Relaxed surfaces of NOY3Se3Mg (P21/m)

Miller indices refer to the conventional cell with roughly a = 6.8 Å, b = 3.9 Å, c = 13.6 Å, beta = 99.5°. A slab's termination, or an adsorbate's site, needn't be the most stable one. Unless it was free, the lattice is the bulk crystal's, which may come from another functional.

A (112) slab (6 Mg, 6 N, 6 O, 18 Se and 18 Y atoms), relaxed in RPBE:
54
Lattice="7.9239 0 0 1.9209 16.3004 0 0 0 23.2838" pbc="T T F"
N 2.03 0.432 8.042
O 5.902 0.513 8.006
Se 7.769 13.188 8.008
Se 3.839 13.001 8.085
Se 7.976 9.053 8.294
Y 5.895 11.243 8.411
Se 3.921 8.937 8.539
Mg 1.761 11.569 8.607
Y 1.949 15.873 8.594
Y 5.871 15.851 8.556
Se 8.015 5.036 8.764
Y 6.048 7.066 8.843
Se 3.952 5.095 8.914
Mg 1.949 7.029 8.858
Y 1.955 2.233 9.133
Y 5.996 2.282 9.174
O 4.023 1.473 9.936
N 7.899 1.517 9.872
O 5.82 14.972 10.644
N 1.951 14.901 10.677
Se 1.83 11.224 11.197
Se 5.891 11.302 11.186
Y 3.863 14.022 11.269
Y 7.873 14.086 11.358
Mg 7.957 5.006 11.48
Y 3.873 9.409 11.47
Se 1.82 7.266 11.635
Se 6.03 7.33 11.649
Y 3.978 5.187 11.814
Mg 7.817 9.591 11.804
Y 7.901 0.51 11.926
Y 3.988 0.575 12.014
Se 1.96 3.295 12.098
Se 6.02 3.373 12.087
O 3.952 15.925 12.64
N 7.82 15.995 12.607
O 3.827 13.123 13.348
N 7.875 13.079 13.411
Y 1.854 12.314 14.11
Y 5.895 12.363 14.151
Y 1.802 7.53 14.441
Mg 5.901 7.567 14.426
Se 3.898 9.502 14.37
Se 7.76 9.56 14.52
Mg 6.089 3.027 14.677
Se 3.93 5.66 14.745
Y 3.9 15.046 14.728
Y 7.823 15.024 14.69
Y 1.956 3.354 14.873
Se 7.798 5.543 14.99
Se 4.011 1.595 15.199
N 5.82 14.165 15.242
Se 8.005 1.408 15.276
O 1.948 14.084 15.277

A (112) slab with H added as an adsorbate (1 H, 6 Mg, 6 N, 6 O, 18 Se and 18 Y atoms, net moment 1 μB), relaxed in RPBE with the first 34 atoms held:
55
Lattice="7.9239 0 0 1.9209 16.3004 0 0 0 23.2838" pbc="T T F"
N 2.03 0.432 6.792
O 5.902 0.513 6.756
Se 3.839 13.001 6.835
Se 7.769 13.188 6.758
Se 7.976 9.053 7.044
Y 5.895 11.243 7.161
Se 3.921 8.937 7.289
Y 1.949 15.873 7.344
Y 5.871 15.851 7.306
Mg 1.761 11.569 7.357
Se 8.015 5.036 7.514
Mg 1.949 7.029 7.608
Y 6.048 7.066 7.593
Se 3.952 5.095 7.664
Y 1.955 2.233 7.883
Y 5.996 2.282 7.924
N 7.899 1.517 8.622
O 4.023 1.473 8.686
N 1.951 14.901 9.427
O 5.82 14.972 9.394
Se 1.83 11.224 9.947
Se 5.891 11.302 9.936
Y 3.863 14.022 10.019
Y 7.873 14.086 10.108
Mg 7.957 5.006 10.23
Y 3.873 9.409 10.22
Se 1.82 7.266 10.385
Se 6.03 7.33 10.399
Y 3.978 5.187 10.564
Mg 7.817 9.591 10.554
Y 7.901 0.51 10.676
Y 3.988 0.575 10.764
Se 1.96 3.295 10.848
Se 6.02 3.373 10.837
O 3.958 15.898 11.41
N 7.814 15.965 11.382
O 3.897 13.142 12.142
N 7.827 13.084 12.204
Y 1.845 12.26 12.797
Y 5.907 12.21 12.853
Mg 5.952 7.548 13.138
Y 1.922 7.562 13.154
Se 3.993 9.593 13.171
Se 7.821 9.625 13.268
Mg 6.058 3.008 13.407
Y 7.87 15.03 13.418
Se 3.974 5.626 13.539
Y 3.843 15.053 13.456
Y 1.955 3.417 13.592
Se 7.843 5.573 13.734
Se 3.98 1.519 13.922
Se 8.004 1.373 13.996
O 1.947 14.089 13.965
N 5.795 14.049 14.188
H 5.861 14.043 15.218

A (112) slab with H added as an adsorbate (1 H, 6 Mg, 6 N, 6 O, 18 Se and 18 Y atoms, net moment 1 μB), relaxed in RPBE with the first 34 atoms held:
55
Lattice="7.9239 0 0 1.9209 16.3004 0 0 0 23.2838" pbc="T T F"
N 2.03 0.432 6.792
O 5.902 0.513 6.756
Se 3.839 13.001 6.835
Se 7.769 13.188 6.758
Se 7.976 9.053 7.044
Y 5.895 11.243 7.161
Se 3.921 8.937 7.289
Y 1.949 15.873 7.344
Y 5.871 15.851 7.306
Mg 1.761 11.569 7.357
Se 8.015 5.036 7.514
Mg 1.949 7.029 7.608
Y 6.048 7.066 7.593
Se 3.952 5.095 7.664
Y 1.955 2.233 7.883
Y 5.996 2.282 7.924
N 7.899 1.517 8.622
O 4.023 1.473 8.686
N 1.951 14.901 9.427
O 5.82 14.972 9.394
Se 1.83 11.224 9.947
Se 5.891 11.302 9.936
Y 3.863 14.022 10.019
Y 7.873 14.086 10.108
Mg 7.957 5.006 10.23
Y 3.873 9.409 10.22
Se 1.82 7.266 10.385
Se 6.03 7.33 10.399
Y 3.978 5.187 10.564
Mg 7.817 9.591 10.554
Y 7.901 0.51 10.676
Y 3.988 0.575 10.764
Se 1.96 3.295 10.848
Se 6.02 3.373 10.837
O 3.957 15.912 11.391
N 7.815 15.916 11.391
H 7.858 12.086 11.625
O 3.845 13.123 12.138
N 7.897 12.951 12.194
Y 2.013 12.243 12.955
Y 5.791 12.301 12.991
Mg 5.959 7.532 13.141
Y 1.902 7.562 13.155
Se 3.919 9.654 13.203
Se 7.776 9.562 13.268
Mg 6.117 3.091 13.423
Se 3.978 5.654 13.542
Y 3.915 15.102 13.484
Y 7.817 15.055 13.471
Y 1.982 3.395 13.598
Se 7.84 5.532 13.727
Se 4.043 1.555 13.897
Se 8.015 1.388 13.999
O 1.947 14.07 14.008
N 5.832 14.152 13.987
